Relaxed structures: amorphous La50Hf20Y16Ta14 oxide

A learned potential made each cell by melting and quenching, and DFT then relaxed it at 0 K.

A cell of the glass, with its volume free (Hf7La19O64Ta5Y6), relaxed in r2SCAN+rVV10:
101
Lattice="11.5542 0 0 0 11.5542 0 0 0 11.5542" pbc="T T T"
O 4.249 10.304 0.027
La 6.134 8.902 0.239
O 1.287 2.693 0.319
O 8.712 1.187 0.391
O 7.76 4.343 0.693
O 10.133 8.189 0.743
Y 3.56 5.896 1.174
O 1.23 8.745 1.339
Hf 11.117 9.938 1.586
O 6.248 1.699 1.739
Hf 7.13 5.822 1.813
La 11.541 6.548 1.833
La 2.369 1.584 1.908
O 5.447 6.858 2.014
O 6.731 10.318 2.019
Hf 7.811 0.391 2.077
O 0.952 11.187 2.386
O 3.494 3.699 2.487
O 9.592 10.944 2.656
O 2.216 6.494 2.831
O 8.473 6.443 3.098
O 11.119 8.655 3.298
O 0.506 2.424 3.497
O 8.805 3.72 3.543
O 6.297 4.863 3.499
O 4.235 8.841 3.576
La 1.978 8.89 3.736
O 3.925 0.635 3.777
La 5.41 2.527 3.779
O 11.37 5.241 3.915
O 7.135 0.748 3.979
Y 5.44 10.566 3.961
La 2.186 4.495 4.21
La 11.286 0.199 4.328
La 9.015 8.552 4.301
Hf 10.568 3.385 4.496
La 5.313 7.101 4.526
Ta 7.869 4.965 4.721
O 7.129 9.566 5.045
O 9.879 1.732 5.425
O 3.479 2.917 5.355
O 7.555 6.702 5.524
O 3.814 5.664 5.62
O 9.996 10.364 5.705
O 1.429 7.795 5.807
O 1.299 10.828 5.753
La 8.141 0.114 5.941
O 9.373 4.593 5.894
O 6.756 3.998 5.998
O 0.409 3.665 6.127
O 4.426 10.268 6.054
La 3.083 0.731 6.186
La 11.262 6.054 6.257
O 5.453 1.486 6.415
O 9.9 7.839 6.528
Y 4.592 3.87 6.9
O 5.218 7.773 6.923
Y 2.942 6.974 7.207
La 0.031 9.435 7.228
Ta 4.939 9.5 7.738
O 6.623 10.719 7.717
Y 8.44 3.765 7.808
La 7.955 7.9 7.756
O 7.831 1.546 7.96
O 2.285 2.429 8.14
Hf 0.362 3.103 8.091
O 1.085 6.365 8.108
Ta 5.977 1.076 8.197
O 10.431 4.744 8.368
O 3.693 5.177 8.448
O 3.239 8.872 8.423
O 4.247 11.491 8.436
O 7.464 5.643 8.719
O 9.646 9.766 8.673
O 5.312 2.788 8.826
O 10.712 1.833 9.027
O 5.977 8.649 9.238
O 0.877 4.122 9.73
La 5.285 6.286 9.668
O 9.543 7.053 9.703
O 0.191 8.277 9.742
La 8.8 0.198 9.845
Hf 0.089 6.065 9.814
O 8.418 3.444 9.973
O 6.15 0.547 10.135
Y 2.926 3.492 10.074
O 2.153 11.199 10.206
Ta 3.896 0.109 10.389
Ta 9.947 8.858 10.482
Hf 8.542 5.386 10.557
La 2.238 8.787 10.848
O 8.202 9.61 10.82
O 4.589 4.58 11.207
O 4.134 7.465 11.249
O 10.773 10.511 11.201
O 3.833 1.755 11.278
La 6.32 2.721 11.306
La 10.72 2.804 11.289
O 10.404 5.189 11.402
O 1.459 6.287 11.355
O 7.253 6.721 11.464

A cell of the glass, with its volume free (Hf7La17O61Ta5Y6), relaxed in r2SCAN+rVV10:
96
Lattice="11.2271 0 0 0 11.2271 0 0 0 11.2271" pbc="T T T"
O 0.982 6.463 0.029
La 5.368 8.631 0.148
Hf 11.024 4.841 0.261
O 3.732 10.58 0.385
O 0.669 0.095 0.459
La 7.731 5.678 0.484
O 6.402 3.496 0.686
La 8.195 1.936 0.936
Ta 1.978 9.771 0.919
La 1.846 2.049 0.968
Y 2.915 6.159 1.09
O 8.811 7.693 1.138
O 4.214 2.059 1.493
O 1.375 4.303 1.656
O 5.72 6.834 1.687
O 0.372 8.915 1.739
O 3.011 8.316 1.761
O 8.651 10.86 1.846
O 10.059 5.249 1.969
O 5.9 9.655 2.238
Y 4.404 0.149 2.53
O 9.965 2.337 2.473
O 7.81 4.263 2.546
O 2.191 10.894 2.607
O 6.573 1.153 2.673
La 10.812 11.127 2.958
La 5.633 3.7 3.084
La 9.947 7.417 3.108
O 3.602 5.121 3.161
Ta 7.393 10.693 3.247
Hf 6.035 7.76 3.433
O 2.46 2.446 3.51
Ta 9.484 3.97 3.46
Ta 1.908 4.248 3.618
O 1.154 6.305 3.724
O 7.804 8.703 3.82
La 2.013 8.573 4.221
O 0.06 3.852 4.318
O 10.915 9.178 4.343
O 6.309 6.108 4.439
O 5.724 10.828 4.519
O 9.427 5.663 4.622
O 8.653 11.155 4.583
O 4.533 8.252 4.689
O 8.434 3.223 4.899
O 0.128 0.786 4.993
O 3.193 10.464 5.422
O 5.475 3.785 5.46
O 2.256 4.337 5.55
La 2.107 1.284 5.788
Y 0.415 5.702 5.806
La 4.069 5.9 5.804
Ta 4.932 9.897 6.041
La 9.546 1.565 6.084
La 7.629 5.171 6.143
La 9.142 9.097 6.084
O 2.13 7.261 6.179
O 6.703 9.079 6.441
O 10.516 7.331 6.559
O 5.358 0.127 7.286
La 5.539 2.539 7.311
O 5.658 6.155 7.522
O 3.26 2.23 7.557
O 8.168 7.264 7.626
O 9.262 10.854 7.589
O 4.377 8.784 7.651
O 7.977 2.233 7.885
O 11.091 2.298 7.918
O 1.713 11.043 7.926
O 9.186 4.665 7.954
O 3.187 5.379 8.199
O 0.538 5.571 8.151
Hf 6.374 7.984 8.153
Hf 9.951 6.559 8.366
La 2.021 7.566 8.522
Y 1.85 3.575 8.64
Y 7.469 0.188 8.847
O 10.611 8.463 9.036
La 3.649 0.01 9.102
Hf 9.548 2.981 9.087
O 5.579 3.815 9.208
La 11.142 10.969 9.185
Hf 4.724 5.618 9.443
O 6.579 9.504 9.492
O 9.124 1.129 10.047
O 5.774 1.17 9.959
O 6.351 6.815 9.989
O 2.981 2.051 10.185
O 3.7 7.221 10.333
O 1.595 9.292 10.331
O 0.428 3.312 10.357
O 9.8 6.161 10.376
Hf 4.887 2.755 10.872
O 9.15 3.777 10.929
O 3.851 4.605 11.039
Y 10.61 8.064 11.156

A cell of the glass, with its volume free (Hf8La18O63Ta5Y5), relaxed in r2SCAN+rVV10:
99
Lattice="11.4144 0 0 0 11.4144 0 0 0 11.4144" pbc="T T T"
Y 1.912 2.036 0.134
La 5.278 3.243 0.288
O 7.007 4.938 0.366
La 8.824 8.353 0.843
O 6.305 8.895 0.753
La 4.613 11.094 0.759
Y 8.416 1.335 1.013
O 1.11 3.858 0.991
O 0.119 1.243 1.13
O 0.836 9.631 1.121
O 9.511 3.401 1.253
O 3.73 1.664 1.387
La 2.65 5.607 1.481
O 9.32 6.07 1.634
O 0.568 6.74 1.565
O 9.081 10.614 1.559
O 3.323 9.152 1.651
Ta 8.11 4.547 1.805
O 7.063 2.814 2.071
O 4.505 6.821 2.312
Ta 5.423 8.463 2.34
O 4.301 4.012 2.469
La 11.187 2.721 2.843
Ta 1.766 9.843 2.8
O 5.303 10.242 3.031
O 9.14 1.212 3.129
O 6.716 7.895 3.512
O 0.214 10.797 3.526
Y 3.709 2.121 3.567
O 7.568 5.163 3.551
La 11.139 6.772 3.562
O 9.55 8.654 3.614
Hf 9.62 10.679 3.59
O 2.834 11.173 3.625
O 0.921 4.672 3.738
La 5.257 5.407 4.014
O 1.602 8.437 4.036
O 1.615 2.205 4.435
O 9.35 3.502 4.738
La 7.667 1.695 4.791
O 5.209 1.263 5.02
O 3.762 3.837 5.1
O 7.896 10.496 5.096
O 4.14 7.574 5.177
Y 8.111 8.165 5.29
La 4.901 10.422 5.324
Hf 1.82 4.09 5.417
O 9.503 6.364 5.387
O 10.109 0.228 5.521
Ta 8.278 4.829 5.524
La 1.021 0.302 5.697
O 6.679 3.696 5.673
O 1.51 6.064 5.866
O 6.806 6.33 5.964
Hf 2.213 8.014 6.109
O 2.726 10.065 6.398
Hf 5.206 7.222 6.875
O 6.051 8.938 6.924
O 0.547 3.467 6.963
O 0.438 8.199 7.012
La 4.975 2.7 7.127
Hf 8.875 10.833 7.077
O 2.506 1.608 7.203
O 9.16 8.819 7.212
O 8.042 1.354 7.32
O 8.862 4.59 7.316
La 11.055 5.833 7.421
O 3.268 4.254 7.677
O 3.309 7.485 7.696
O 10.566 11.007 8.15
O 5.225 0.555 8.258
La 9.921 2.534 8.433
Ta 1.924 3.046 8.506
O 5.547 6.514 8.748
Hf 10.762 8.87 8.65
O 7.632 10.587 8.753
La 3.076 11.194 8.755
O 6.452 3.042 9.164
Hf 7.01 1.04 9.263
O 1.27 4.719 9.289
Y 3.3 5.917 9.324
O 10.74 6.964 9.28
La 7.578 5.281 9.411
O 0.629 1.926 9.505
O 1.125 9.556 9.529
La 6.374 8.814 9.567
O 3.249 2.33 9.709
O 9.661 4.28 9.794
O 8.919 1.305 10.217
O 7.842 7.356 10.342
O 4.108 9.494 10.26
O 9.893 9.298 10.463
La 11.015 11.221 10.85
O 2.286 7.077 10.86
O 3.873 4.819 11.071
Hf 2.26 9.009 11.12
O 2.431 11.292 11.077
O 6.406 0.872 11.226
La 11.113 5.389 11.19

A cell of the glass, with its volume free (Hf7La19O64Ta5Y6), relaxed in r2SCAN+rVV10:
101
Lattice="11.4774 0 0 0 11.4774 0 0 0 11.4774" pbc="T T T"
O 10.207 9.958 0.129
O 3.41 0.102 0.165
O 0.629 0.518 0.239
O 1.326 6.278 0.454
La 5.106 4.302 0.636
La 10.525 7.809 0.713
O 6.006 1.971 0.767
Hf 5.24 0.204 0.857
La 9.842 0.595 1.101
O 9.87 5.041 1.065
O 6.488 6.498 1.493
O 3.249 8.51 1.491
O 7.762 3.649 1.684
O 2.464 2.332 1.782
La 0.881 4.079 1.841
La 1.561 10.49 1.781
O 8.869 8.166 2.476
O 0.417 8.452 2.484
O 6.264 9.037 2.527
O 8.003 0.606 2.6
O 10.524 2.763 2.554
O 5.244 0.381 2.797
Ta 9.249 4.303 2.835
Hf 6.733 2.225 2.864
Ta 7.222 7.326 2.977
O 11.1 11.385 2.974
O 5.184 3.488 3.157
O 10.799 5.266 3.542
O 8.239 5.755 3.695
O 3.581 6.578 3.832
O 2.607 11.077 3.847
La 1.33 6.705 3.924
La 4.107 8.783 3.895
Y 6.97 10.666 3.866
La 3.444 1.899 3.979
O 8.384 3.01 4.071
O 1.819 4.051 4.053
La 10.396 9.368 4.056
Y 10.837 1.545 4.528
O 6.243 7.343 4.641
O 6.148 1.327 4.928
O 2.041 8.912 5.241
O 8.391 9.725 5.231
La 4.806 5.273 5.324
O 1.329 1.714 5.404
O 11.006 7.55 5.374
O 5.498 10.001 5.354
O 11.283 10.867 5.731
La 9.776 5.752 5.813
Hf 1.837 10.941 5.798
O 10.964 3.679 6.012
Ta 1.468 3.809 5.974
Y 7.671 2.407 6.114
O 3.411 3.404 6.139
O 1.52 5.71 6.132
O 6.842 4.456 6.183
O 9.612 1.416 6.269
O 3.469 0.522 6.443
Hf 5.415 0.114 6.645
Y 6.404 8.419 6.848
O 4.405 7.23 6.907
Y 9.338 10.78 6.995
O 7.363 0.377 7.165
O 8.221 6.886 7.249
La 1.117 7.934 7.242
O 1.815 10.14 7.765
O 5.338 10.031 7.922
O 1.37 3.589 7.992
O 10.721 6.562 8.128
O 10.637 9.148 8.227
O 8.049 9.301 8.233
La 10.43 2.497 8.288
O 8.078 2.816 8.252
Y 3.532 2.754 8.377
O 4.652 4.78 8.381
La 7.09 4.965 8.406
O 5.146 1.23 8.495
Ta 9.254 7.848 8.59
Hf 4.205 6.659 8.816
O 9.834 0.372 8.909
O 6.146 7.193 9.043
O 2.19 6.856 9.216
La 3.631 10.69 9.221
O 2.079 1.105 9.346
La 7.37 0.8 9.461
O 9.794 4.464 9.613
La 0.632 5.153 9.699
La 0.204 10.699 9.759
O 4.02 8.547 10.174
O 8.827 7.45 10.369
O 3.601 3.162 10.608
O 6.916 4.517 10.684
O 8.892 2.033 10.953
O 1.343 8.96 11.013
O 0.709 3.3 11.124
O 4.143 6.262 11.112
La 6.306 8.159 11.099
O 6.291 10.583 11.06
Hf 2.162 1.872 11.245
Hf 8.719 3.956 11.216
Ta 2.696 7.627 11.41

A cell of the glass, with its volume free (Hf7La17O61Ta5Y6), relaxed in r2SCAN+rVV10:
96
Lattice="11.2748 0 0 0 11.2748 0 0 0 11.2748" pbc="T T T"
O 3.227 7.972 0.142
O 8.777 2.175 0.292
Ta 0.093 2.482 0.598
O 1.857 2.942 0.814
Ta 8.946 4.36 1.057
Hf 4.353 6.555 1.15
O 0.1 0.838 1.428
Y 6 2.748 1.354
O 0.129 7.588 1.545
O 6.38 7.088 1.596
O 2.498 5.907 1.724
O 8.374 10.33 1.671
O 5.087 4.75 1.775
O 3.907 10.278 1.788
O 10.512 3.512 2.039
O 9.176 5.935 2.098
Y 9.445 8.44 2.133
La 2.083 8.606 2.148
La 2.566 0.732 2.287
O 4.236 2.165 2.37
O 7.806 3.59 2.396
Y 3.127 3.993 2.485
La 6.05 9.624 2.471
O 6.5 0.873 2.697
La 8.843 1.206 2.688
O 4.274 7.665 2.942
La 0.17 5.761 3.145
La 6.9 5.818 3.492
O 1.362 3.421 3.719
O 7.918 8.015 3.683
O 10.546 9.409 3.902
O 1.845 7.282 4.121
O 10.578 1.345 4.181
O 1.78 10.992 4.233
O 3.851 5.106 4.283
Hf 5.801 1.492 4.547
O 6.028 3.521 4.62
Ta 3.635 6.914 4.719
O 3.738 1.567 4.887
O 5.766 10.57 5.004
O 7.824 1.42 5.075
Ta 0.215 2.89 5.095
O 9.948 3.96 5.101
O 10.739 6.738 5.099
Hf 11.139 10.917 5.086
O 5.499 7.314 5.367
O 3.455 8.893 5.394
Y 9.103 8.263 5.539
Hf 2.68 0.384 6.094
O 8.14 6.077 6.107
O 0.722 1.401 6.231
La 7.693 3.499 6.337
La 3.972 3.773 6.274
O 1.095 4.109 6.337
Ta 5.077 9.276 6.287
O 9.629 10.31 6.27
O 3.044 6.415 6.511
La 1.159 8.014 6.528
O 5.796 1.849 6.723
O 7.105 8.881 6.694
O 1.16 10.282 6.686
Y 10.44 5.47 6.905
La 7.7 0.024 7.097
Hf 6.629 6.845 7.217
O 4.124 10.645 7.243
O 5.813 5.005 7.269
O 2.852 1.832 7.5
O 10.312 7.569 7.651
O 10.069 3.54 7.94
O 4.935 8.083 7.928
La 1.313 3.402 8.594
O 7.484 3.066 8.686
O 3.65 4.204 8.732
O 0.907 5.704 8.674
O 9.148 0.693 8.867
La 4.751 1.389 8.897
La 3.151 6.504 8.945
O 1.725 8.501 8.878
O 7.346 6.568 9.022
La 0.84 10.894 9.07
O 6.374 10.978 9.122
Hf 9.231 2.568 9.489
Y 5.971 4.477 9.504
O 2.968 0.035 9.996
O 0.071 1.89 10.005
La 10.972 7.509 9.969
La 4.331 9.508 9.989
O 10.633 9.761 10.229
O 5.097 6.307 10.513
O 5.415 2.717 10.63
La 8.35 10.432 10.587
O 10.263 4.114 10.843
Hf 7.094 7.158 10.957
O 6.348 9.043 11.127
O 7.522 4.978 11.214
O 8.889 7.939 11.203

A cell of the glass, with its volume free (Hf7La19O64Ta5Y6), relaxed in r2SCAN+rVV10:
101
Lattice="11.4112 0 0 0 11.4112 0 0 0 11.4112" pbc="T T T"
O 9.721 0.806 0.127
O 5.386 4.521 0.201
O 1.599 5.224 0.531
O 2.214 9.564 0.629
O 5.021 10.683 0.566
O 4.187 1.759 0.667
Y 3.391 3.773 0.908
O 8.308 4.429 0.929
O 1.055 1.046 1.008
La 10.1 5.952 0.966
O 7.184 1.68 1.128
O 0.303 7.606 1.424
Y 9.162 2.439 1.709
La 4.156 8.964 1.743
O 6.409 7.778 1.882
O 9.039 9.831 2.159
La 6.291 5.184 2.293
La 5.327 0.868 2.518
Ta 1.395 1.183 2.806
O 2.127 2.986 2.758
O 3.971 5.16 2.797
La 1.783 6.155 2.876
O 9.101 7.249 2.947
O 3.031 0.103 2.971
O 10.974 4.926 3.043
Y 11.032 8.863 3.039
Hf 7.677 8.723 3.064
O 10.85 1.8 3.251
O 5.736 3.065 3.523
O 8.254 3.526 3.536
O 6.25 10.244 3.51
O 0.511 10.849 3.6
O 3.391 8.26 3.852
La 9.199 5.549 4.491
O 0.717 7.647 4.491
O 8.027 0.969 4.6
Y 0.274 3.462 4.572
O 6.661 5.916 4.621
Ta 7.112 2.635 4.84
O 9.883 9.401 4.78
O 1.662 1.724 4.932
La 3.8 3.762 4.867
Y 10.312 0.292 5.023
O 1.869 4.999 4.964
La 2.348 10.226 4.966
O 5.533 1.079 5.219
O 7.386 8.691 5.17
La 4.929 7.617 5.334
Hf 6.688 10.815 5.465
O 8.307 3.646 6.1
O 10.648 2.126 6.236
O 5.856 3.269 6.246
O 10.87 4.867 6.311
Ta 9.095 8.668 6.319
O 5.151 9.809 6.288
La 1.327 6.634 6.527
O 8.811 6.806 6.492
O 8.625 10.661 6.456
O 4.31 5.747 6.573
O 0.447 10.92 6.628
O 3.349 0.15 6.756
O 2.86 8.638 6.767
La 6.808 5.371 6.981
O 3.401 2.932 7.212
La 1.465 1.653 7.298
O 10.802 8.425 7.334
Hf 4.951 1.6 7.366
O 6.625 0.399 7.549
Hf 9.833 3.564 7.475
Ta 3.835 9.952 7.916
O 8.182 8.781 8.135
Hf 8.038 10.753 8.449
Hf 0.225 10.088 8.471
O 8.772 4.968 8.553
O 0.032 3.127 8.725
La 4 4.674 8.839
O 5.077 8.946 8.817
O 1.869 5.711 8.852
O 4.264 0.252 9.016
O 5.663 2.745 8.954
Y 9.614 7.053 9
O 2.178 9.774 9.036
O 8.975 2.183 9.05
O 9.898 11.089 9.059
O 6.145 5.89 9.174
O 0.691 0.607 9.469
O 11.068 8.792 9.928
Ta 10.509 1.648 10.071
O 2.6 3.351 10.228
Hf 0.892 4.417 10.185
O 11.003 5.994 10.221
La 7.295 4.075 10.299
O 7.418 10.356 10.294
La 6.136 7.839 10.528
La 6.007 0.901 10.676
La 1.716 7.692 10.797
O 8.584 7.475 10.879
La 2.672 0.124 11.04
O 10.766 3.197 11.217
La 9.45 9.8 11.329
O 4.002 7.432 11.39
